Relaxed structures from a DFT study of these cases:
- interstitial Cl in OsAl (Pm-3m)
- a neutral Al vacancy in OsAl (Pm-3m); reconstructed, with one Os atom moved from its own site to a site of Al
- Cl trapped at a vacancy of Al in OsAl (Pm-3m)
- a neutral Os vacancy in OsAl (Pm-3m)
- Cl trapped at a vacancy of Os in OsAl (Pm-3m)
- Cl migration by the interstitial mechanism in OsAl (Pm-3m)

They can include metastable forms, forms that only their symmetry keeps from distorting, and reference structures, such as a clean host or a free molecule. Many lattices were held, and may come from another functional. Learned potentials proposed many of the starting structures, and made any amorphous part.

A supercell (54 Al, 1 Cl and 54 Os atoms), relaxed in r2SCAN:
109
Lattice="8.9931 0 8.9931 0 8.9931 8.9931 0 -8.9931 8.9931" pbc="T T T"
Al 1.499 -1.521 4.506
Al 1.499 1.435 4.512
Os 0.003 -5.995 6.015
Os 3.001 -0.006 6.005
Os 5.995 0.001 5.997
Os 0.004 2.998 5.977
Al 1.498 -4.434 7.48
Al 1.499 -1.478 7.486
Al 4.518 -1.477 7.475
Al 1.499 1.506 7.487
Al 4.499 1.514 7.491
Al 1.499 4.491 7.487
Os 3.046 -2.939 8.943
Os 3.012 0.025 8.981
Os 5.985 -0.005 8.991
Os 3.002 2.998 8.988
Al 1.498 -8.1 10.492
Cl 1.498 -5.993 10.494
Al 4.509 -4.436 10.492
Al 1.496 -3.887 10.494
Al 4.507 -1.481 10.492
Al 7.484 -1.517 10.493
Al 1.498 -1.372 10.493
Al 7.481 1.438 10.492
Al 1.499 1.509 10.492
Al 4.504 1.507 10.492
Al 1.499 4.487 10.493
Al 4.504 4.489 10.493
Al 1.499 7.369 10.493
Os 5.977 -5.995 11.987
Os 6.005 -2.993 11.994
Os 8.979 -3.023 12.004
Os 3.047 -2.938 12.043
Os 8.943 -0.06 12.044
Os 3.012 0.025 12.004
Os 5.986 -0.005 11.995
Os 3.002 2.998 11.996
Os 6.013 2.998 11.987
Os 3.012 5.971 12.004
Os 5.985 6.002 11.995
Os 3.047 8.935 12.043
Os 3.103 -5.996 12.102
Os 8.888 2.998 12.103
Al 4.53 -7.534 13.522
Al 4.53 -4.457 13.521
Al 7.491 -4.512 13.494
Al 1.499 -4.432 13.505
Al 1.499 -1.476 13.499
Al 4.519 -1.476 13.511
Al 7.472 -1.522 13.511
Al 1.499 1.506 13.498
Al 4.5 1.514 13.494
Al 7.461 1.46 13.521
Al 1.499 4.49 13.498
Al 4.5 4.482 13.494
Al 7.46 4.536 13.521
Al 4.519 7.472 13.512
Os 2.994 -5.995 14.969
Os 5.995 -5.995 14.989
Os 3.001 -2.992 14.997
Os 5.995 -2.999 14.989
Os 8.989 -2.992 14.981
Os 3.001 -0.005 14.981
Os 5.996 0.001 14.988
Os 8.99 -0.006 14.997
Os 2.994 2.998 15.008
Os 5.995 2.998 14.989
Os 3.001 6.001 14.981
Os 5.995 5.994 14.99
Os 8.99 6.002 14.997
Al 7.46 -7.533 16.458
Al 4.5 -4.511 16.484
Al 7.46 -4.457 16.457
Al 1.499 -1.52 16.479
Al 4.519 -1.521 16.466
Al 7.471 -1.476 16.466
Al 1.498 1.436 16.474
Al 4.53 1.46 16.457
Al 7.491 1.514 16.483
Al 4.53 4.536 16.458
Al 7.491 4.482 16.484
Al 7.471 7.471 16.467
Os 8.887 -5.995 17.877
Os 8.942 -2.938 17.935
Os 3.047 -0.059 17.935
Os 3.102 2.997 17.876
Os 8.943 8.933 17.935
Os 6.013 -5.995 17.991
Os 3.012 -3.022 17.975
Os 5.986 -2.992 17.983
Os 6.005 -0.005 17.983
Os 8.979 0.025 17.974
Os 5.978 2.998 17.99
Os 8.99 2.998 17.981
Os 6.005 6 17.984
Os 8.979 5.971 17.975
Al 7.481 -4.435 19.486
Al 4.507 -1.516 19.486
Al 7.483 -1.48 19.485
Al 4.51 1.438 19.485
Al 7.486 1.507 19.485
Al 7.487 4.488 19.485
Os 8.942 -2.936 21.037
Os 6.005 -0.004 20.988
Os 8.978 0.026 20.997
Os 8.989 2.997 20.99
Al 7.471 -1.475 22.506
Al 7.49 1.514 22.488
Os 8.99 -0.005 23.974

A supercell (53 Al, 1 Cl and 54 Os atoms), relaxed in r2SCAN:
108
Lattice="8.9931 0 8.9931 0 8.9931 8.9931 0 -8.9931 8.9931" pbc="T T T"
Os 2.973 -0.004 3.021
Os 1.659 1.659 4.35
Al 1.499 -1.538 4.493
Os 0.085 0.086 5.907
Os 0.001 -2.997 5.991
Os 2.999 -2.999 6.003
Os 2.991 -0.022 6.016
Os 2.976 2.977 6.006
Al 1.476 -4.495 7.497
Al 1.479 -1.482 7.476
Al 4.497 -1.493 7.491
Al 1.494 1.495 7.523
Al 4.502 1.479 7.509
Al 1.479 4.503 7.509
Os 3.033 -5.96 9.003
Os 2.981 -2.986 8.978
Os 0.004 0.005 8.995
Os 2.995 -0.002 8.996
Os 6.004 0.004 8.986
Os 8.986 -0.006 8.991
Os 2.996 2.996 8.996
Os 5.993 2.99 8.995
Os 0.003 6.004 8.986
Os 2.989 5.994 8.995
Al 4.702 -4.29 10.29
Al 1.369 -4.398 10.399
Al 1.446 -7.547 10.47
Al 1.479 -1.503 10.499
Al 4.519 -1.491 10.474
Al 7.499 -1.494 10.501
Al 1.496 1.497 10.517
Al 4.493 1.493 10.499
Al 7.479 1.483 10.496
Al 1.492 4.494 10.499
Al 4.503 4.504 10.484
Al 1.482 7.479 10.496
Cl 3.401 -5.594 11.584
Os 5.974 -5.959 11.954
Os 3.034 -3.017 11.954
Os 6.006 -2.987 12.004
Os 8.99 -3.002 11.993
Os 3.001 -0.027 11.986
Os 5.991 -0.002 11.993
Os 8.977 -0.016 12.001
Os 2.998 2.998 11.996
Os 5.986 3.002 11.987
Os 8.989 2.974 12.014
Os 3.002 5.986 11.987
Os 5.989 5.99 11.997
Al 4.528 -7.548 13.536
Al 1.445 -4.465 13.535
Al 7.487 -4.497 13.504
Al 1.507 -1.519 13.48
Al 4.496 -1.505 13.505
Al 7.507 -1.485 13.498
Al 1.51 1.51 13.477
Al 4.481 1.497 13.492
Al 7.455 1.5 13.486
Al 1.496 4.481 13.492
Al 4.495 4.496 13.496
Al 7.478 4.501 13.5
Al 4.501 7.478 13.5
Al 4.599 -4.393 13.613
Os 5.961 -6.002 14.996
Os 8.988 -6.001 14.993
Os 2.991 -3.032 14.996
Os 6.035 -2.957 15.031
Os 0.013 0.014 14.97
Os 2.992 -0.004 14.993
Os 5.995 0.002 14.984
Os 3.001 3.001 15.02
Os 5.993 2.999 14.996
Os 8.97 2.991 15.009
Os 6.005 6.006 14.986
Os 8.984 5.998 14.997
Os 5.998 8.985 14.997
Al 7.541 -1.452 16.442
Al 7.538 7.538 16.447
Al 7.498 -7.492 16.48
Al 4.522 -4.47 16.52
Al 7.498 -4.516 16.485
Al 1.5 -1.494 16.48
Al 4.477 -1.495 16.485
Al 1.501 1.502 16.503
Al 4.498 1.476 16.49
Al 7.51 1.48 16.469
Al 4.523 4.523 16.481
Al 7.5 4.498 16.484
Os 8.956 -2.957 17.947
Os 6.036 -0.037 17.947
Os 6.079 6.08 17.903
Os 8.988 -6.004 18.014
Os 6.016 -2.977 17.967
Os 2.989 -0.005 18.014
Os 6.006 2.982 17.971
Os 8.99 2.995 17.989
Al 4.595 1.369 19.392
Al 7.464 -4.472 19.466
Al 4.52 -1.529 19.466
Al 7.498 -1.495 19.512
Al 7.489 1.48 19.492
Al 7.501 4.519 19.467
Os 8.987 -3.025 20.99
Os 5.968 -0.006 20.99
Os 8.991 -0.001 20.995
Os 8.965 3.001 20.98
Al 7.496 -1.497 22.471
Al 7.474 1.508 22.473

A supercell (54 Al, 1 Cl and 53 Os atoms), relaxed in r2SCAN:
108
Lattice="8.9931 0 8.9931 0 8.9931 8.9931 0 -8.9931 8.9931" pbc="T T T"
Os 0.013 -0.02 3.012
Al 1.524 -1.519 4.5
Al 1.506 1.521 4.491
Os 0.002 0 5.969
Os 2.993 0.007 5.988
Os 2.993 2.997 5.999
Al 1.507 -4.488 7.481
Al 1.496 -1.491 7.49
Al 4.486 -1.508 7.474
Al 1.486 1.496 7.499
Al 4.488 1.511 7.487
Al 1.502 4.502 7.484
Os 0.004 -5.959 8.998
Os 2.983 -6 8.985
Os 0.003 -2.992 8.996
Os 2.989 -2.989 8.986
Os 5.997 -2.977 8.984
Os 0.003 -0.003 8.998
Os 2.999 -0.002 8.995
Os 5.948 -0.006 8.999
Os 0.005 3.02 8.996
Os 2.99 2.999 8.986
Os 0.017 5.997 9.014
Cl 0.175 8.679 9.309
Al 1.52 -4.484 10.502
Al 4.496 -4.497 10.464
Al 1.504 -1.499 10.495
Al 4.481 -1.521 10.509
Al 1.498 1.503 10.485
Al 4.487 1.525 10.496
Al 7.422 1.576 10.539
Al 1.52 4.495 10.504
Al 4.506 4.49 10.465
Al 1.587 -7.385 10.568
Al 7.365 -1.602 10.591
Al 1.655 7.349 10.635
Os 2.998 -8.981 11.985
Os 3.029 -5.964 12.019
Os 3.008 -3.009 12
Os 5.958 -3.038 12.029
Os 8.987 -2.997 11.995
Os 0.002 0 11.999
Os 2.996 0.007 11.99
Os 5.995 0.01 11.973
Os 3.003 3.004 11.994
Os 5.979 3.018 12.008
Os 3.056 5.938 12.049
Os 5.992 5.987 11.996
Al 4.507 -7.491 13.498
Al 1.487 -4.498 13.49
Al 4.51 -4.518 13.51
Al 7.498 -4.509 13.5
Al 1.525 -1.521 13.474
Al 4.497 -1.484 13.492
Al 7.471 -1.508 13.488
Al 1.514 1.527 13.48
Al 4.498 1.501 13.493
Al 7.489 1.51 13.479
Al 1.487 4.483 13.502
Al 4.516 4.471 13.515
Al 7.499 4.495 13.491
Al 4.508 7.51 13.499
Os 0.004 -0.004 14.937
Os 6.008 -8.983 14.998
Os 5.994 -5.991 14.989
Os 8.989 -6.007 14.999
Os 3.029 -3.028 14.956
Os 5.998 -2.997 14.989
Os 8.991 -2.991 14.984
Os 2.98 0.01 14.99
Os 5.998 0.007 14.982
Os 3.012 3.01 14.98
Os 6.008 2.991 15
Os 8.99 3.001 14.984
Os 3.002 5.99 14.986
Os 5.98 5.976 14.972
Al 1.589 -1.582 16.383
Al 1.541 1.556 16.438
Al 7.422 7.442 16.416
Al 7.466 -7.463 16.462
Al 4.503 -4.502 16.499
Al 7.487 -4.488 16.481
Al 4.502 -1.506 16.467
Al 7.498 -1.485 16.489
Al 4.496 1.505 16.486
Al 7.507 1.49 16.5
Al 4.497 4.495 16.5
Al 7.497 4.507 16.489
Os 6.006 -6.004 17.977
Os 2.997 -2.986 17.976
Os 6.002 -2.989 17.979
Os 3.027 -0.018 18.001
Os 5.98 -0.004 17.988
Os 5.999 3.001 17.979
Al 7.474 -4.486 19.488
Al 4.509 -1.523 19.505
Al 7.491 -1.496 19.482
Al 4.502 1.522 19.486
Al 7.497 1.5 19.469
Al 7.478 4.5 19.485
Os 8.989 -5.993 20.966
Os 8.991 -2.994 20.981
Os 5.998 0.007 20.98
Os 5.997 3 20.979
Os 8.991 2.999 20.977
Al 7.467 -1.513 22.471
Al 7.478 1.52 22.475
Os 8.989 -2.975 23.977

A supercell (54 Al, 1 Cl and 53 Os atoms), relaxed in r2SCAN:
108
Lattice="8.9931 0 8.9931 0 8.9931 8.9931 0 -8.9931 8.9931" pbc="T T T"
Os 0.003 -2.974 3.004
Os -0.001 -0.005 3.065
Al 1.534 -1.519 4.51
Al 1.52 1.533 4.503
Os 0.002 -6.001 6.007
Os 0.002 -2.994 6
Os 0.001 0.005 5.971
Os 3 0.012 5.994
Os 0.002 3.01 6.001
Os 2.997 3.005 6.004
Al 1.51 -4.487 7.491
Al 1.501 -1.485 7.49
Al 4.487 -1.511 7.472
Al 1.491 1.5 7.505
Al 4.494 1.52 7.491
Al 1.507 4.509 7.493
Os 0 -5.971 8.993
Os 2.989 -6 8.992
Os 0 -2.983 8.993
Os 2.988 -2.984 8.993
Os 5.996 -2.976 8.992
Os 0 0.001 8.993
Os 3.009 0.001 8.993
Os 5.957 -0.012 8.993
Os 0 3.028 8.993
Os 2.993 3.006 8.993
Al 1.552 -7.426 10.534
Al 1.511 -4.487 10.494
Al 4.492 -4.496 10.468
Al 1.501 -1.485 10.495
Al 4.487 -1.512 10.513
Al 1.492 1.5 10.481
Al 4.494 1.52 10.495
Al 7.439 1.575 10.541
Al 1.508 4.508 10.493
Al 4.502 4.498 10.468
Al 7.378 -1.598 10.608
Al 1.611 7.405 10.597
Os 2.983 -8.978 11.978
Os 0.002 -6.001 11.978
Os 3.013 -5.974 11.999
Os 5.997 -5.987 11.984
Os 0.002 -2.994 11.986
Os 3.004 -3.003 11.991
Os 5.957 -3.035 12.03
Os 0.001 0.005 12.014
Os 3 0.012 11.991
Os 6.013 0.015 11.981
Os 0.002 3.01 11.985
Os 2.997 3.005 11.982
Os 5.979 3.021 12.002
Os 3.034 5.962 12.024
Os 5.99 5.989 11.992
Al 4.496 -7.487 13.489
Al 1.493 -4.5 13.484
Al 4.493 -4.519 13.491
Al 7.505 -4.501 13.495
Al 1.535 -1.52 13.475
Al 4.496 -1.479 13.491
Al 7.461 -1.521 13.505
Al 1.52 1.534 13.482
Al 4.496 1.507 13.49
Al 7.476 1.536 13.497
Al 1.493 4.492 13.495
Al 4.494 4.475 13.489
Al 7.505 4.493 13.484
Al 4.496 7.514 13.488
Os -0.001 -0.005 14.919
Os 5.958 5.959 14.95
Os 6.014 -8.978 14.998
Os 5.98 -5.972 14.977
Os 0.003 -2.974 14.982
Os 3.033 -3.03 14.955
Os 5.99 -3.004 14.987
Os 2.982 0.015 15.001
Os 5.996 0.012 14.987
Os 3.012 3.018 14.98
Os 5.997 3.006 14.995
Os 3.003 5.99 14.988
Al 7.441 -7.42 16.438
Al 1.609 -1.587 16.383
Al 1.55 1.566 16.446
Al 7.38 7.397 16.372
Al 4.501 -4.495 16.51
Al 7.485 -4.487 16.482
Al 4.51 -1.511 16.466
Al 7.495 -1.486 16.482
Al 4.504 1.521 16.482
Al 7.504 1.501 16.495
Al 4.492 4.497 16.51
Al 7.487 4.507 16.482
Os 6.008 -5.998 17.986
Os 2.999 -2.973 17.986
Os 6.008 -2.984 17.986
Os 3.044 -0.008 17.986
Os 5.99 0.001 17.986
Os 6.004 3.005 17.986
Os 8.989 6.007 17.986
Cl 8.943 8.583 17.996
Al 7.485 -4.487 19.489
Al 4.51 -1.512 19.506
Al 7.495 -1.487 19.49
Al 4.504 1.522 19.489
Al 7.504 1.502 19.476
Al 7.486 4.507 19.489
Os 5.996 0.012 20.985
Al 7.461 -1.522 22.467
Al 7.475 1.536 22.474
